Relaxed structures from a DFT study of interstitial P in HfZrO4 (P-1)

They can include metastable forms and reference structures, such as a clean host or a free molecule. Learned potentials proposed many of the starting structures, and made any amorphous part.

A periodic cell (Hf12O48PZr12, charge +4, net moment 1 μB), relaxed in DD-RSH-CAM:
73
Lattice="-6.0065 5.1987 -5.2178 -6.0416 -5.2094 -5.2139 -3.3502 0.0228 10.493" pbc="T T T"
O -8.552 -0.895 -7.019
Zr -10.26 0.22 -6.724
Hf -7.338 -2.376 -6.28
Hf -7.32 2.805 -6.316
O -9.048 1.731 -6.039
O -10.929 -1.266 -5.335
O -6.215 -3.956 -5.116
O -11.362 1.29 -5.077
O -6.227 1.27 -5.085
O -8.066 3.502 -4.457
O -8.06 -1.697 -4.421
Hf -9.717 2.398 -4.175
Hf -4.803 -2.852 -4.063
Hf -9.752 -2.775 -4.14
Zr -11.949 -0.285 -3.716
Zr -6.862 -0.2 -3.687
O -8.555 0.92 -3.366
O -10.453 -1.351 -2.718
O -5.333 -1.36 -2.719
O -5.37 3.873 -2.708
O -5.848 -3.855 -2.469
O -10.889 1.256 -2.538
O -5.784 1.348 -2.471
O -12.776 -0.871 -1.808
O -7.635 -0.895 -1.77
O -2.473 -0.836 -1.791
O -7.729 4.263 -1.835
Zr -9.278 0.215 -1.551
Zr -4.216 0.234 -1.499
Zr -14.485 0.146 -1.431
Hf -6.441 -2.394 -1.065
Hf -6.469 2.821 -1.103
O -2.985 1.72 -0.782
O -8.186 -3.482 -0.723
O -8.212 1.702 -0.665
O -4.941 -1.209 -0.158
O -10.029 -1.166 -0.053
O -5.315 1.36 0.106
O -10.631 1.477 0.299
O -7.216 3.567 0.787
O -12.316 -1.733 0.862
Hf -9.033 -2.748 1.048
O -7.136 -1.765 1.007
Hf -8.762 2.396 1.239
Zr -0.901 -0.232 1.528
Zr -5.93 -0.02 1.488
Zr -11.209 -0.237 1.662
O -12.908 0.874 1.871
O -7.671 0.915 1.897
O -2.592 0.908 1.864
O -7.612 -4.1 1.993
O -4.584 -1.38 2.361
O -9.577 -1.346 2.566
O -9.502 3.929 2.554
O -4.893 1.367 2.737
O -10.007 -3.844 2.756
Hf -6.407 -2.623 2.815
O -9.993 1.37 2.787
O -6.754 -0.794 3.5
Zr -3.333 0.251 3.668
Zr -8.456 0.252 3.797
Hf -5.584 2.847 4.172
O -7.204 -3.4 4.526
O -7.289 1.792 4.471
P -5.339 -2.4 5.158
O -4.167 -1.355 5.207
O -9.094 -1.266 5.184
O -9.1 3.943 5.17
O -4.449 1.274 5.354
O -6.226 -1.84 6.262
Hf -8.03 2.428 6.369
Zr -5.104 -0.025 6.933
O -6.85 0.883 7.073

A periodic cell (Hf12O48PZr12, charge +3), relaxed in DD-RSH-CAM:
73
Lattice="-6.0065 5.1987 -5.2178 -6.0416 -5.2094 -5.2139 -3.3502 0.0228 10.493" pbc="T T T"
O -8.54 -0.885 -7.024
Zr -10.255 0.219 -6.732
Hf -7.34 -2.382 -6.279
Hf -7.325 2.802 -6.299
O -9.049 1.729 -6.033
O -10.918 -1.264 -5.333
O -6.297 -3.954 -5.074
O -11.36 1.281 -5.102
O -6.228 1.277 -5.069
O -8.076 -1.691 -4.422
O -8.079 3.501 -4.444
Hf -9.742 2.402 -4.167
Hf -4.778 -2.855 -4.096
Hf -9.767 -2.778 -4.134
Zr -11.956 -0.27 -3.713
Zr -6.868 -0.203 -3.685
O -8.556 0.928 -3.361
O -5.329 -1.359 -2.729
O -10.454 -1.348 -2.713
O -5.359 3.872 -2.704
O -10.892 1.254 -2.569
O -5.832 -3.852 -2.476
O -5.777 1.35 -2.469
O -12.776 -0.861 -1.796
O -7.632 -0.885 -1.763
O -2.482 -0.84 -1.788
O -7.709 4.285 -1.814
Zr -9.279 0.238 -1.536
Zr -4.22 0.232 -1.5
Zr -14.516 0.151 -1.423
Hf -6.441 -2.402 -1.065
Hf -6.461 2.823 -1.095
O -3.004 1.733 -0.793
O -8.191 -3.472 -0.735
O -8.187 1.716 -0.683
O -4.938 -1.219 -0.157
O -10.023 -1.169 -0.057
O -5.319 1.348 0.112
O -10.536 1.477 0.315
O -7.188 3.546 0.802
O -12.309 -1.73 0.868
O -7.121 -1.785 1.008
Hf -9.015 -2.766 1.057
Hf -8.762 2.408 1.255
Zr -0.908 -0.226 1.538
Zr -5.947 -0.047 1.496
Zr -11.186 -0.222 1.649
O -12.9 0.868 1.851
O -7.69 0.907 1.877
O -2.603 0.908 1.862
O -7.615 -4.129 1.97
O -4.547 -1.347 2.379
O -9.577 -1.354 2.56
O -9.522 3.9 2.58
O -4.905 1.374 2.74
O -10.023 -3.858 2.753
O -9.999 1.36 2.816
Hf -6.43 -2.638 2.912
O -6.778 -0.755 3.454
Zr -3.347 0.245 3.67
Zr -8.462 0.256 3.794
Hf -5.582 2.856 4.171
O -7.437 -3.427 4.466
O -7.298 1.805 4.466
P -5.224 -2.369 5.061
O -9.108 -1.255 5.184
O -9.109 3.945 5.19
O -4.048 -1.313 5.253
O -4.454 1.275 5.354
O -6.153 -1.874 6.216
Hf -8.023 2.43 6.372
Zr -5.108 -0.064 6.917
O -6.853 0.867 7.062

A periodic cell (Hf12O48PZr12, charge +2, net moment 1 μB), relaxed in DD-RSH-CAM:
73
Lattice="-6.0065 5.1987 -5.2178 -6.0416 -5.2094 -5.2139 -3.3502 0.0228 10.493" pbc="T T T"
O -8.537 -0.856 -7.069
Zr -10.306 0.161 -6.686
Hf -7.405 -2.398 -6.29
Hf -7.451 2.779 -6.311
O -9.135 1.681 -6.032
O -10.937 -1.26 -5.32
O -6.262 -3.895 -5.119
O -6.268 1.243 -5.086
O -11.418 1.266 -5.061
O -8.136 -1.685 -4.429
O -8.186 3.497 -4.437
Hf -9.845 -2.798 -4.094
Hf -4.826 -2.616 -4.092
Hf -9.868 2.403 -4.11
Zr -7.004 -0.168 -3.672
Zr -12.072 -0.193 -3.644
O -8.667 0.922 -3.362
O -5.335 3.91 -2.759
O -10.511 -1.316 -2.679
O -5.408 -1.267 -2.699
O -5.739 -3.809 -2.489
O -5.827 1.389 -2.471
O -10.951 1.375 -2.422
O -12.842 -0.932 -1.797
O -7.7 -0.88 -1.792
O -2.577 -0.884 -1.836
O -7.643 4.327 -1.841
Zr -14.705 0.099 -1.551
Zr -9.37 0.241 -1.468
Zr -4.254 0.254 -1.486
Hf -6.479 2.838 -1.069
Hf -6.494 -2.366 -1.048
O -3.061 1.737 -0.764
O -8.172 -3.499 -0.73
O -8.158 1.735 -0.745
O -4.937 -1.254 -0.101
O -10.017 -1.265 -0.041
P -13.002 0.218 0.201
O -10.416 1.315 0.2
O -5.364 1.294 0.156
O -7.23 -1.699 0.826
O -7.214 3.544 0.8
O -12.382 -1.645 0.87
Hf -8.915 -2.841 1.133
Hf -8.878 2.419 1.127
Zr -6.042 -0.201 1.546
Zr -0.948 -0.22 1.49
Zr -10.91 -0.228 1.645
O -12.873 0.862 1.683
O -2.587 0.939 1.847
O -7.775 -4.302 1.927
O -7.73 0.917 1.898
O -4.465 -1.311 2.517
O -9.647 3.854 2.515
O -9.511 -1.377 2.59
O -10.148 -3.845 2.761
O -10.028 1.328 2.807
O -4.902 1.366 2.767
O -6.765 -0.895 3.454
Zr -3.321 0.254 3.721
Zr -8.421 0.256 3.797
Hf -5.489 -2.301 4.168
Hf -5.54 2.812 4.173
O -7.262 1.736 4.523
O -7.132 -3.574 4.582
O -4.019 -1.219 5.136
O -9.299 3.86 5.13
O -9.155 -1.251 5.178
O -4.474 1.309 5.369
O -6.385 -1.675 6.051
Hf -8.099 2.4 6.37
Zr -5.212 -0.165 6.769
O -6.886 0.94 7.106

A periodic cell (Hf12O48PZr12, charge +1), relaxed in DD-RSH-CAM:
73
Lattice="-6.0065 5.1987 -5.2178 -6.0416 -5.2094 -5.2139 -3.3502 0.0228 10.493" pbc="T T T"
O -8.547 -0.828 -7.05
Zr -10.304 0.175 -6.699
Hf -7.411 -2.382 -6.312
Hf -7.436 2.768 -6.309
O -9.144 1.7 -6.025
O -10.93 -1.252 -5.324
O -6.281 -3.896 -5.116
O -6.279 1.237 -5.092
O -11.422 1.272 -5.057
O -8.135 -1.685 -4.428
O -8.184 3.496 -4.428
Hf -9.848 -2.788 -4.09
Hf -4.828 -2.643 -4.092
Hf -9.865 2.404 -4.107
Zr -6.994 -0.168 -3.674
Zr -12.082 -0.194 -3.644
O -8.667 0.92 -3.364
O -5.332 3.907 -2.753
O -10.515 -1.304 -2.682
O -5.413 -1.283 -2.697
O -5.777 -3.815 -2.482
O -5.818 1.383 -2.467
O -10.953 1.381 -2.419
O -12.869 -0.955 -1.832
O -7.699 -0.875 -1.79
O -2.564 -0.883 -1.817
O -7.645 4.332 -1.84
Zr -14.685 0.1 -1.517
Zr -9.373 0.248 -1.462
Zr -4.251 0.244 -1.486
Hf -6.467 2.841 -1.081
Hf -6.499 -2.363 -1.045
O -8.135 1.732 -0.753
O -3.073 1.751 -0.783
O -8.175 -3.49 -0.731
O -10.001 -1.26 -0.055
O -4.939 -1.251 -0.097
P -12.9 0.264 0.14
O -5.36 1.298 0.164
O -10.37 1.363 0.191
O -7.228 -1.698 0.835
O -7.208 3.552 0.781
O -12.292 -1.874 0.973
Hf -8.935 -2.826 1.146
Hf -8.87 2.422 1.139
Zr -0.937 -0.221 1.494
Zr -10.986 -0.214 1.597
Zr -6.044 -0.194 1.553
O -12.907 0.897 1.709
O -2.594 0.937 1.837
O -7.785 -4.299 1.918
O -7.727 0.918 1.891
O -4.464 -1.306 2.517
O -9.644 3.852 2.522
O -9.524 -1.38 2.586
O -10.158 -3.848 2.767
O -10.034 1.337 2.8
O -4.902 1.376 2.778
O -6.764 -0.878 3.458
Zr -3.323 0.266 3.723
Zr -8.458 0.247 3.779
Hf -5.484 -2.287 4.171
Hf -5.559 2.818 4.209
O -7.165 -3.519 4.538
O -7.291 1.737 4.495
O -4.009 -1.204 5.138
O -9.299 3.862 5.145
O -9.158 -1.255 5.174
O -4.462 1.296 5.37
O -6.372 -1.695 6.058
Hf -8.05 2.401 6.372
Zr -5.204 -0.175 6.775
O -6.924 0.849 7.091

A periodic cell (Hf12O48PZr12, net moment 1 μB), relaxed in DD-RSH-CAM:
73
Lattice="-6.0065 5.1987 -5.2178 -6.0416 -5.2094 -5.2139 -3.3502 0.0228 10.493" pbc="T T T"
O -8.568 -0.808 -7.087
Zr -10.279 0.227 -6.647
Hf -7.433 -2.385 -6.349
Hf -7.367 2.813 -6.297
O -9.062 1.684 -5.944
O -10.946 -1.243 -5.306
O -6.433 -3.836 -5.155
O -11.387 1.28 -5.056
O -6.255 1.276 -5.077
O -8.172 -1.663 -4.462
O -8.119 3.525 -4.434
Hf -9.837 -2.808 -4.103
Hf -9.822 2.416 -4.105
Zr -6.986 -0.18 -3.688
Zr -12.063 -0.216 -3.638
O -8.646 0.936 -3.345
O -10.499 -1.327 -2.694
O -5.429 -1.329 -2.733
O -5.358 3.786 -2.686
O -5.786 -3.864 -2.475
O -5.823 1.317 -2.457
O -10.958 1.361 -2.444
O -7.709 -0.893 -1.808
O -2.557 -0.923 -1.837
O -7.637 4.322 -1.827
O -12.816 -0.897 -1.749
Zr -9.386 0.242 -1.477
Zr -4.247 0.204 -1.506
Zr -14.532 0.261 -1.467
Hf -6.505 -2.376 -1.07
Hf -6.466 2.816 -1.069
O -8.173 -3.5 -0.757
O -8.173 1.729 -0.759
O -3.106 1.757 -0.826
O -10.018 -1.255 -0.074
O -4.931 -1.267 -0.119
O -10.472 1.3 0.16
O -5.362 1.29 0.152
O -7.233 -1.712 0.81
O -7.208 3.512 0.812
P -13.279 0.14 0.917
O -12.17 -2.076 0.955
Hf -8.941 -2.842 1.117
Hf -8.912 2.429 1.114
Zr -6.053 -0.193 1.529
Zr -0.859 -0.192 1.509
Zr -10.976 -0.203 1.592
O -7.75 0.904 1.835
O -2.581 0.927 1.828
O -7.766 -4.322 1.871
O -12.694 1.299 1.948
O -4.471 -1.318 2.501
O -9.602 3.878 2.523
O -9.542 -1.382 2.562
O -10.106 -3.859 2.744
O -10.005 1.352 2.793
O -4.902 1.362 2.756
O -6.748 -0.812 3.407
Zr -8.456 0.249 3.75
Zr -3.329 0.223 3.701
Hf -5.602 -2.333 4.144
Hf -5.571 2.796 4.201
O -7.407 -3.272 4.35
O -7.306 1.733 4.463
O -4.022 -1.273 5.121
O -9.219 -1.195 5.143
O -9.178 3.92 5.124
O -4.418 1.23 5.336
O -6.399 -1.611 5.97
Hf -8.182 -2.629 6.27
Hf -8.005 2.335 6.393
Zr -5.153 -0.212 6.764
O -6.919 0.791 7.09

A periodic cell (Hf12O48PZr12, charge -1), relaxed in DD-RSH-CAM:
73
Lattice="-6.0065 5.1987 -5.2178 -6.0416 -5.2094 -5.2139 -3.3502 0.0228 10.493" pbc="T T T"
O -8.548 -0.816 -7.071
Zr -10.268 0.211 -6.754
Hf -7.412 -2.395 -6.354
Hf -7.359 2.817 -6.282
O -9.041 1.677 -5.933
O -10.949 -1.25 -5.315
O -6.429 -3.824 -5.158
O -11.388 1.289 -5.067
O -6.244 1.287 -5.069
O -8.161 -1.675 -4.46
O -8.107 3.533 -4.438
Hf -9.827 -2.804 -4.115
Hf -9.809 2.399 -4.124
Zr -12.053 -0.217 -3.675
Zr -6.973 -0.193 -3.685
O -8.632 0.933 -3.341
O -10.485 -1.328 -2.71
O -5.415 -1.347 -2.743
O -5.462 3.651 -2.638
O -10.953 1.358 -2.461
O -5.861 -3.849 -2.441
O -5.828 1.242 -2.442
O -12.776 -0.882 -1.758
O -7.71 -0.9 -1.809
O -2.554 -0.934 -1.846
O -7.657 4.324 -1.795
Zr -9.397 0.233 -1.486
Zr -4.241 0.194 -1.509
Zr -14.452 0.285 -1.424
Hf -6.501 -2.383 -1.067
Hf -6.48 2.784 -1.048
O -8.189 -3.483 -0.753
O -8.198 1.712 -0.752
O -3.099 1.752 -0.832
O -10.028 -1.252 -0.085
O -4.926 -1.265 -0.12
O -10.512 1.297 0.147
O -5.359 1.284 0.15
O -7.232 -1.712 0.825
O -7.215 3.492 0.829
O -12.15 -2.075 0.935
Hf -8.94 -2.841 1.13
P -13.429 0.154 1.102
Hf -8.936 2.418 1.121
Zr -6.05 -0.193 1.527
Zr -0.824 -0.186 1.545
Zr -11.065 -0.214 1.56
O -7.751 0.905 1.823
O -2.582 0.924 1.828
O -7.757 -4.333 1.853
O -12.668 1.408 1.992
O -9.563 -1.366 2.54
O -4.471 -1.323 2.497
O -9.596 3.866 2.538
O -10.083 -3.861 2.749
O -4.902 1.366 2.748
O -10.011 1.348 2.787
O -6.734 -0.773 3.399
Zr -3.322 0.227 3.7
Zr -8.467 0.253 3.732
Hf -5.599 -2.319 4.124
Hf -5.569 2.793 4.191
O -7.431 -3.191 4.269
O -7.314 1.745 4.453
O -4.008 -1.277 5.125
O -9.22 -1.178 5.128
O -9.125 3.938 5.16
O -4.416 1.225 5.339
O -6.39 -1.565 5.93
Hf -8.145 -2.629 6.24
Hf -8.002 2.331 6.402
Zr -5.127 -0.212 6.773
O -6.895 0.806 7.097

A periodic cell (Hf12O48PZr12, charge -2, net moment 1 μB), relaxed in DD-RSH-CAM:
73
Lattice="-6.0065 5.1987 -5.2178 -6.0416 -5.2094 -5.2139 -3.3502 0.0228 10.493" pbc="T T T"
O -8.531 -0.839 -7.044
Zr -10.244 0.239 -6.833
Hf -7.371 -2.391 -6.333
Hf -7.455 2.777 -6.341
O -9.049 1.602 -5.832
O -10.949 -1.248 -5.321
O -6.41 -3.847 -5.145
O -11.421 1.298 -5.068
O -6.229 1.275 -5.069
O -8.148 -1.676 -4.445
O -8.176 3.53 -4.442
Hf -9.826 -2.788 -4.127
Hf -9.83 2.377 -4.096
Zr -12.058 -0.212 -3.685
Zr -6.934 -0.199 -3.686
O -8.611 0.935 -3.313
O -5.399 -1.356 -2.733
O -10.476 -1.318 -2.713
O -5.487 3.688 -2.65
O -5.884 -3.852 -2.457
O -10.952 1.351 -2.457
O -5.834 1.266 -2.438
O -2.582 -0.916 -1.862
O -12.791 -0.908 -1.792
O -7.693 -0.898 -1.801
O -7.684 4.315 -1.811
Zr -9.375 0.238 -1.483
Zr -4.256 0.217 -1.516
Zr -14.48 0.247 -1.434
Hf -6.495 -2.388 -1.069
Hf -6.475 2.803 -1.057
O -8.198 -3.472 -0.758
O -3.084 1.755 -0.823
O -8.181 1.713 -0.741
O -4.935 -1.26 -0.12
O -10 -1.234 -0.093
O -10.495 1.322 0.153
O -5.36 1.293 0.151
O -7.237 -1.709 0.831
O -7.224 3.512 0.809
O -12.057 -2.098 0.954
P -13.42 -0.034 0.993
Hf -8.955 -2.825 1.136
Hf -8.93 2.423 1.119
Zr -6.051 -0.192 1.525
Zr -0.868 -0.207 1.498
Zr -11.087 -0.158 1.594
O -7.766 -4.326 1.847
O -7.737 0.918 1.833
O -2.595 0.921 1.817
O -12.564 1.543 2.204
O -4.489 -1.32 2.503
O -9.625 3.871 2.486
O -9.544 -1.36 2.564
O -4.901 1.379 2.747
O -10.09 -3.856 2.75
O -9.973 1.345 2.798
O -6.734 -0.774 3.406
Zr -3.328 0.232 3.7
Zr -8.46 0.248 3.764
Hf -5.606 -2.326 4.131
Hf -5.542 2.815 4.186
O -7.423 -3.224 4.281
O -7.296 1.775 4.455
O -4.011 -1.271 5.106
O -9.306 3.906 5.064
O -9.19 -1.204 5.151
O -4.413 1.224 5.332
O -6.39 -1.559 5.918
Hf -8.067 -2.74 6.305
Hf -7.984 2.405 6.361
Zr -5.148 -0.2 6.756
O -6.908 0.846 7.088

A periodic cell (Hf12O48PZr12, charge -3), relaxed in DD-RSH-CAM:
73
Lattice="-6.0065 5.1987 -5.2178 -6.0416 -5.2094 -5.2139 -3.3502 0.0228 10.493" pbc="T T T"
O -8.615 -0.905 -7.079
Zr -10.285 0.215 -6.739
Hf -7.614 -2.518 -6.405
Hf -7.325 2.795 -6.321
O -9.103 1.742 -6.031
O -10.962 -1.278 -5.334
O -6.222 -3.966 -5.062
O -11.377 1.275 -5.053
O -6.399 1.312 -5.142
O -8.256 -1.699 -4.456
O -8.123 3.526 -4.445
Hf -9.793 2.404 -4.131
Zr -6.908 -0.267 -3.763
Zr -12.077 -0.212 -3.685
O -8.612 0.898 -3.404
O -10.531 -1.346 -2.708
O -5.366 3.821 -2.728
O -5.523 -1.524 -2.631
O -10.908 1.359 -2.465
O -5.869 -3.957 -2.409
O -5.853 1.327 -2.449
O -7.723 -0.943 -1.831
O -2.511 -0.869 -1.836
O -12.754 -0.79 -1.791
O -7.666 4.274 -1.794
Zr -4.213 0.236 -1.63
Zr -9.342 0.2 -1.52
Zr -14.479 0.228 -1.42
Hf -6.465 2.796 -1.066
Hf -6.495 -2.418 -1.047
O -8.17 1.703 -0.753
O -8.191 -3.523 -0.707
O -3.009 1.451 -0.474
O -10.039 -1.3 -0.134
O -4.931 -1.258 -0.1
O -10.413 1.188 0.107
O -5.414 1.299 0.17
O -12.397 -1.602 0.716
O -7.256 -1.695 0.804
O -7.219 3.48 0.845
Hf -8.955 -2.804 1.129
Hf -8.942 2.367 1.147
Hf -3.817 2.339 1.166
Zr -11.186 -0.199 1.531
Zr -6.041 -0.226 1.529
Zr -0.872 -0.215 1.534
O -7.731 -4.286 1.856
O -12.939 0.857 1.87
O -7.752 0.858 1.852
O -2.555 0.941 1.969
O -9.668 -1.343 2.437
O -4.442 -1.326 2.504
O -9.514 3.838 2.576
O -9.957 -3.888 2.81
O -10.071 1.33 2.753
O -4.926 1.326 2.783
O -6.763 -0.947 3.394
Zr -8.488 0.171 3.786
Zr -3.331 0.222 3.752
Hf -5.602 2.855 4.133
Hf -5.525 -2.398 4.191
O -7.401 1.924 4.299
O -7.285 -3.422 4.454
O -9.456 -1.367 4.981
O -3.943 -1.24 5.125
O -9.148 3.957 5.164
O -4.483 1.312 5.387
O -5.921 -2.126 6.188
P -7.458 -0.149 6.151
Hf -7.972 -2.725 6.314
Hf -7.961 2.36 6.349
Zr -5.095 -0.158 6.83
O -6.425 1.694 7.665

A periodic cell (Hf12O48PZr12, net moment 1 μB), relaxed in DD-RSH-CAM:
73
Lattice="-6.0065 5.1987 -5.2178 -6.0416 -5.2094 -5.2139 -3.3502 0.0228 10.493" pbc="T T T"
O -8.586 -0.898 -7.066
Zr -10.272 0.243 -6.706
Hf -7.379 -2.389 -6.303
Hf -7.471 2.746 -6.314
O -9.049 1.588 -5.809
O -10.943 -1.266 -5.321
O -6.28 -3.917 -5.126
O -6.266 1.221 -5.067
O -11.411 1.285 -5.059
O -8.156 -1.666 -4.444
O -8.199 3.525 -4.443
Hf -9.843 -2.791 -4.102
Hf -4.75 -2.757 -4.067
Hf -9.843 2.378 -4.058
Zr -12.087 -0.234 -3.674
Zr -6.974 -0.207 -3.668
O -8.626 0.938 -3.281
O -5.341 3.893 -2.771
O -10.525 -1.298 -2.68
O -5.401 -1.331 -2.705
O -5.813 -3.855 -2.484
O -5.814 1.354 -2.464
O -10.955 1.37 -2.402
O -7.667 4.304 -1.887
O -7.708 -0.911 -1.794
O -2.602 -0.934 -1.846
Zr -14.695 0.065 -1.593
Zr -4.245 0.241 -1.479
Zr -9.371 0.248 -1.428
Hf -6.463 2.853 -1.112
Hf -6.499 -2.37 -1.042
O -3.041 1.711 -0.752
O -8.17 -3.5 -0.711
O -8.105 1.699 -0.724
O -4.938 -1.264 -0.098
O -10.032 -1.252 -0.048
P -12.87 0.214 -0.039
O -5.355 1.299 0.161
O -10.366 1.4 0.22
O -7.264 3.621 0.658
O -7.254 -1.675 0.811
O -12.367 -1.79 0.882
Hf -8.963 -2.795 1.148
Hf -8.84 2.424 1.143
Zr -6.041 -0.201 1.542
Zr -0.926 -0.224 1.467
Zr -11.099 -0.122 1.648
O -2.576 0.959 1.846
O -7.767 -4.283 1.923
O -7.684 0.951 1.907
O -12.688 1.269 2.166
O -4.46 -1.297 2.52
O -9.694 3.859 2.475
O -9.566 -1.345 2.576
O -10.149 -3.84 2.755
O -9.979 1.337 2.836
O -4.891 1.378 2.772
O -6.961 3.988 3.164
O -6.776 -0.911 3.398
Zr -3.311 0.275 3.717
Zr -8.451 0.216 3.795
Hf -5.486 -2.271 4.164
Hf -5.581 2.826 4.183
O -7.188 -3.465 4.521
O -7.247 1.643 4.552
O -4.01 -1.185 5.113
O -9.302 3.835 5.093
O -9.157 -1.276 5.178
O -4.468 1.313 5.37
O -6.401 -1.602 5.975
Hf -8.069 2.386 6.366
Zr -5.222 -0.169 6.743
O -6.89 0.914 7.142
